Relaxed structures: In(101) on Al-ended Nb2AlC(0001) (211 MAX structure)

The metal film is strained to fit the substrate, and the learned potential PET-MAD placed it. DFT then relaxed the substrate's upper half and the film's two nearest planes, with the rest of the film rigid.

The substrate's slab alone (18 Al, 18 C and 36 Nb atoms), relaxed in r2SCAN+rVV10:
72
Lattice="-1.5495 8.0513 0 -9.2969 0 0 0 0 33.36" pbc="T T F"
Nb -9.296 1.791 5.5
Nb -6.197 1.791 5.5
Nb -3.098 1.791 5.5
Nb -7.746 4.475 5.5
Nb -4.647 4.475 5.5
Nb -1.548 4.475 5.5
Nb -9.296 7.159 5.5
Nb -6.197 7.159 5.5
Nb -3.098 7.159 5.5
C -9.296 0.002 6.677
C -6.197 0.002 6.677
C -3.098 0.002 6.677
C -7.746 2.686 6.677
C -4.647 2.686 6.677
C -1.549 2.686 6.677
C -9.296 5.369 6.677
C -6.197 5.369 6.677
C -3.098 5.369 6.677
Nb -7.747 0.896 7.939
Nb -4.648 0.896 7.939
Nb -1.549 0.896 7.939
Nb -9.296 3.58 7.939
Nb -6.197 3.58 7.939
Nb -3.099 3.58 7.939
Nb -7.747 6.264 7.939
Nb -4.648 6.264 7.939
Nb -1.549 6.264 7.939
Al -9.297 1.789 10.19
Al -6.198 1.789 10.19
Al -3.099 1.789 10.19
Al -7.747 4.473 10.19
Al -4.648 4.473 10.19
Al -1.549 4.473 10.19
Al -9.297 7.157 10.19
Al -6.198 7.157 10.19
Al -3.099 7.157 10.19
Nb -7.746 0.897 12.419
Nb -4.648 0.896 12.42
Nb -1.55 0.898 12.419
Nb -9.294 3.583 12.42
Nb -6.198 3.584 12.422
Nb -3.1 3.583 12.417
Nb -7.745 6.262 12.423
Nb -4.649 6.266 12.423
Nb -1.549 6.265 12.418
C -3.101 0 13.667
C -0.001 0.002 13.66
C -7.747 2.686 13.664
C -4.649 2.688 13.662
C -1.55 2.684 13.66
C -9.295 5.365 13.667
C -6.199 5.367 13.673
C -3.1 5.371 13.664
C -7.747 8.049 13.664
Nb -9.297 1.788 14.91
Nb -6.2 1.786 14.906
Nb -3.103 1.789 14.907
Nb -7.748 4.468 14.929
Nb -4.647 4.474 14.918
Nb -1.553 4.472 14.905
Nb -9.3 7.156 14.907
Nb -6.201 7.156 14.922
Nb -3.096 7.161 14.914
Al -7.749 0.887 17.111
Al -4.651 0.906 17.125
Al -1.56 0.931 17.125
Al -6.16 3.54 17.127
Al -9.333 3.581 17.128
Al -3.091 3.567 17.13
Al -1.551 6.244 17.115
Al -7.785 6.265 17.128
Al -4.623 6.285 17.127

The strained film alone (32 In atoms), relaxed in r2SCAN+rVV10:
32
Lattice="-1.5495 8.0513 0 -9.2969 0 0 0 0 33.36" pbc="T T F"
In -7.641 4.147 19.738
In -2.245 0.116 19.827
In -4.967 2.142 19.813
In -1.576 3.121 19.772
In -4.238 5.104 19.771
In -10.328 6.158 19.816
In -6.944 7.14 19.778
In -8.164 1.097 19.855
In -6.579 0.768 22.517
In -3.312 1.802 22.519
In -9.3 2.779 22.507
In -6.043 3.823 22.506
In -2.727 4.798 22.525
In -8.746 5.815 22.492
In -5.444 6.822 22.518
In -2.17 7.82 22.529
In -5.037 0.507 25.213
In -1.745 1.514 25.213
In -7.749 2.52 25.213
In -4.456 3.527 25.213
In -1.164 4.533 25.213
In -7.168 5.539 25.213
In -3.875 6.546 25.213
In -9.879 7.552 25.213
In -3.23 0.204 27.912
In -9.234 1.211 27.912
In -5.942 2.217 27.912
In -2.649 3.224 27.912
In -8.653 4.23 27.912
In -5.361 5.237 27.912
In -2.068 6.243 27.912
In -8.072 7.249 27.912

The substrate's slab alone (18 Al, 18 C and 36 Nb atoms), relaxed in r2SCAN+rVV10:
72
Lattice="-1.5495 8.0513 0 -9.2969 0 0 0 0 33.36" pbc="T T F"
Nb -9.296 1.791 5.5
Nb -6.197 1.791 5.5
Nb -3.098 1.791 5.5
Nb -7.746 4.475 5.5
Nb -4.647 4.475 5.5
Nb -1.548 4.475 5.5
Nb -9.296 7.159 5.5
Nb -6.197 7.159 5.5
Nb -3.098 7.159 5.5
C -9.296 0.002 6.677
C -6.197 0.002 6.677
C -3.098 0.002 6.677
C -7.746 2.686 6.677
C -4.647 2.686 6.677
C -1.549 2.686 6.677
C -9.296 5.369 6.677
C -6.197 5.369 6.677
C -3.098 5.369 6.677
Nb -7.747 0.896 7.939
Nb -4.648 0.896 7.939
Nb -1.549 0.896 7.939
Nb -9.296 3.58 7.939
Nb -6.197 3.58 7.939
Nb -3.099 3.58 7.939
Nb -7.747 6.264 7.939
Nb -4.648 6.264 7.939
Nb -1.549 6.264 7.939
Al -9.297 1.789 10.19
Al -6.198 1.789 10.19
Al -3.099 1.789 10.19
Al -7.747 4.473 10.19
Al -4.648 4.473 10.19
Al -1.549 4.473 10.19
Al -9.297 7.157 10.19
Al -6.198 7.157 10.19
Al -3.099 7.157 10.19
Nb -7.747 0.895 12.423
Nb -4.648 0.895 12.423
Nb -1.55 0.895 12.423
Nb -9.297 3.578 12.423
Nb -6.198 3.578 12.423
Nb -3.099 3.578 12.423
Nb -7.747 6.262 12.423
Nb -4.648 6.262 12.423
Nb -1.549 6.262 12.423
C -9.296 -0.001 13.669
C -6.197 -0.001 13.669
C -3.098 -0.001 13.669
C -7.746 2.683 13.669
C -4.647 2.683 13.669
C -1.548 2.683 13.669
C -9.296 5.367 13.669
C -6.197 5.367 13.669
C -3.098 5.367 13.669
Nb -9.294 1.788 14.922
Nb -6.195 1.788 14.922
Nb -3.096 1.788 14.922
Nb -7.745 4.472 14.922
Nb -4.646 4.472 14.922
Nb -1.547 4.472 14.922
Nb -9.294 7.156 14.922
Nb -6.195 7.156 14.922
Nb -3.096 7.156 14.922
Al -7.747 0.894 17.129
Al -4.648 0.894 17.129
Al -1.549 0.894 17.129
Al -9.297 3.578 17.129
Al -6.198 3.578 17.129
Al -3.099 3.578 17.129
Al -7.747 6.262 17.129
Al -4.648 6.262 17.129
Al -1.549 6.262 17.129

The strained film alone (32 In atoms), relaxed in r2SCAN+rVV10:
32
Lattice="-1.5495 8.0513 0 -9.2969 0 0 0 0 33.36" pbc="T T F"
In -2.231 0.047 19.425
In -8.235 1.053 19.425
In -4.942 2.06 19.425
In -1.65 3.066 19.425
In -7.654 4.073 19.425
In -4.361 5.079 19.425
In -10.365 6.085 19.425
In -7.073 7.092 19.425
In -6.553 0.761 22.124
In -3.26 1.767 22.124
In -9.264 2.774 22.124
In -5.972 3.78 22.124
In -2.679 4.787 22.124
In -8.683 5.793 22.124
In -5.391 6.799 22.124
In -2.098 7.806 22.124
In -4.696 0.449 24.785
In -1.403 1.455 24.785
In -7.407 2.462 24.785
In -4.115 3.468 24.785
In -10.119 4.475 24.785
In -6.826 5.481 24.785
In -3.534 6.487 24.785
In -9.538 7.494 24.785
In -2.889 0.146 27.484
In -8.893 1.153 27.484
In -5.6 2.159 27.484
In -2.308 3.165 27.484
In -8.312 4.172 27.484
In -5.019 5.178 27.484
In -1.727 6.185 27.484
In -7.731 7.191 27.484
